Relaxed structures: P63/mmc Mg(0001) on P63/mmc MnSb(10-10)

11 cells of Mg(0001) on 4 of MnSb(10-10), with [5-4-10] along [1-210]; the film is strained by +3.5% and −2.3% in the plane and −0.3% along its normal. The learned potential PET-MAD placed the film on the substrate, for up to three pairs of terminations. DFT then relaxed up to 6 Å on each side of the interface, with the rest of the substrate held and the rest of the film rigid, and the same atoms of each slab alone.

The interface (Mg55Mn32Sb32), relaxed in r2SCAN+rVV10:
119
Lattice="8.2493 0 0 0 11.5264 0 0 0 38.4" pbc="T T F"
Sb 0 1.441 6.575
Sb 4.125 1.441 6.575
Sb 0 7.204 6.575
Sb 4.125 7.204 6.575
Mn 2.062 0 7.766
Mn 6.187 0 7.766
Mn 2.062 2.882 7.766
Mn 6.187 2.882 7.766
Mn 2.062 5.763 7.766
Mn 6.187 5.763 7.766
Mn 2.062 8.645 7.766
Mn 6.187 8.645 7.766
Sb 0 4.322 8.956
Sb 4.125 4.322 8.956
Sb 0 10.086 8.956
Sb 4.125 10.086 8.956
Sb 2.062 1.441 10.147
Sb 6.187 1.441 10.147
Sb 2.062 7.204 10.147
Sb 6.187 7.204 10.147
Mn 0 0 11.338
Mn 4.125 0 11.338
Mn 0 2.882 11.338
Mn 4.125 2.882 11.338
Mn 0 5.763 11.338
Mn 4.125 5.763 11.338
Mn 0 8.645 11.338
Mn 4.125 8.645 11.338
Sb 2.062 4.322 12.528
Sb 6.187 4.322 12.528
Sb 2.062 10.086 12.528
Sb 6.187 10.086 12.528
Sb 0 1.441 13.719
Sb 4.125 1.441 13.719
Sb 0 7.204 13.719
Sb 4.125 7.204 13.719
Mn 2.056 2.878 14.93
Mn 6.193 2.889 14.918
Mn 2.064 5.759 14.919
Mn 6.181 5.762 14.931
Mn 6.185 8.645 14.93
Mn 2.067 8.65 14.916
Mn 2.059 11.521 14.923
Mn 6.194 11.517 14.91
Sb 0.001 4.341 16.111
Sb 4.118 4.304 16.116
Sb 0 10.071 16.114
Sb 4.129 10.102 16.114
Sb 6.18 1.427 17.249
Sb 2.064 1.419 17.302
Sb 2.05 7.211 17.269
Sb 6.19 7.206 17.299
Mn 4.134 0.003 18.543
Mn 4.097 2.816 18.532
Mn 0.004 2.874 18.462
Mn 4.065 5.748 18.469
Mn 0.026 5.788 18.548
Mn 0.024 8.639 18.537
Mn 4.11 8.689 18.475
Mn 0.014 11.514 18.493
Sb 6.16 4.365 19.726
Sb 2.037 4.23 19.833
Sb 6.266 10.04 19.912
Sb 2.057 10.171 19.896
Mg 6.209 1.38 20.209
Mg 2.254 7.254 20.315
Mg 5.822 7.184 20.408
Mg 3.345 1.201 21.401
Mg 0.62 2.622 21.781
Mg 0.005 5.556 21.788
Mg 8.149 8.491 21.79
Mg 4.114 9.517 21.823
Mg 0.116 11.367 21.761
Mg 3.868 5.302 21.85
Mg 5.957 3.318 22.331
Mg 3.355 2.958 24.176
Mg 1.803 9.218 24.247
Mg 2.376 6.123 24.303
Mg 4.769 8.072 24.332
Mg 7.086 10.12 24.342
Mg 1.214 0.825 24.353
Mg 6.506 1.547 24.398
Mg 0.177 3.953 24.435
Mg 7.733 7.104 24.434
Mg 4.113 11.266 24.351
Mg 5.447 5.107 24.515
Mg 5.878 0.079 26.939
Mg 2.878 1.126 26.939
Mg 8.127 2.174 26.939
Mg 5.128 3.222 26.939
Mg 2.128 4.27 26.939
Mg 7.378 5.318 26.939
Mg 4.378 6.366 26.939
Mg 1.378 7.413 26.939
Mg 6.628 8.461 26.939
Mg 3.628 9.509 26.939
Mg 0.628 10.557 26.939
Mg 1.062 0.8 29.525
Mg 6.311 1.848 29.525
Mg 3.312 2.896 29.525
Mg 0.312 3.944 29.525
Mg 5.562 4.992 29.525
Mg 2.562 6.039 29.525
Mg 7.811 7.087 29.525
Mg 4.812 8.135 29.525
Mg 1.812 9.183 29.525
Mg 7.061 10.231 29.525
Mg 4.062 11.279 29.525
Mg 5.879 0.08 32.132
Mg 2.879 1.128 32.132
Mg 8.129 2.176 32.132
Mg 5.129 3.224 32.132
Mg 2.13 4.271 32.132
Mg 7.379 5.319 32.132
Mg 4.379 6.367 32.132
Mg 1.379 7.415 32.132
Mg 6.629 8.463 32.132
Mg 3.629 9.511 32.132
Mg 0.63 10.559 32.132

The strained slab of P63/mmc Mg(0001) alone (Mg55), relaxed in r2SCAN+rVV10:
55
Lattice="8.2493 0 0 0 11.5264 0 0 0 24" pbc="T T F"
Mg 5.872 0.053 6.815
Mg 2.872 1.101 6.814
Mg 8.122 2.148 6.813
Mg 5.122 3.196 6.814
Mg 2.122 4.244 6.814
Mg 7.372 5.291 6.814
Mg 4.372 6.34 6.814
Mg 1.372 7.388 6.813
Mg 6.622 8.435 6.815
Mg 3.622 9.483 6.815
Mg 0.623 10.532 6.814
Mg 1.041 0.776 9.444
Mg 6.29 1.824 9.444
Mg 3.292 2.872 9.444
Mg 0.292 3.918 9.444
Mg 5.541 4.968 9.444
Mg 2.541 6.015 9.443
Mg 7.791 7.061 9.444
Mg 4.791 8.11 9.444
Mg 1.79 9.157 9.443
Mg 7.041 10.206 9.444
Mg 4.04 11.254 9.444
Mg 5.877 0.052 11.999
Mg 2.877 1.1 11.999
Mg 8.127 2.148 11.999
Mg 5.127 3.196 11.999
Mg 2.127 4.244 11.999
Mg 7.377 5.292 11.999
Mg 4.377 6.339 11.999
Mg 1.377 7.387 11.999
Mg 6.627 8.435 11.999
Mg 3.627 9.483 11.999
Mg 0.627 10.531 11.999
Mg 1.061 0.774 14.586
Mg 6.311 1.822 14.586
Mg 3.311 2.869 14.586
Mg 0.311 3.917 14.586
Mg 5.561 4.965 14.586
Mg 2.561 6.013 14.586
Mg 7.811 7.061 14.586
Mg 4.811 8.109 14.586
Mg 1.811 9.157 14.586
Mg 7.061 10.204 14.586
Mg 4.061 11.252 14.586
Mg 5.879 0.054 17.192
Mg 2.879 1.102 17.192
Mg 8.128 2.149 17.192
Mg 5.129 3.197 17.192
Mg 2.129 4.245 17.192
Mg 7.378 5.293 17.192
Mg 4.379 6.341 17.192
Mg 1.379 7.389 17.192
Mg 6.628 8.437 17.192
Mg 3.629 9.484 17.192
Mg 0.629 10.532 17.192
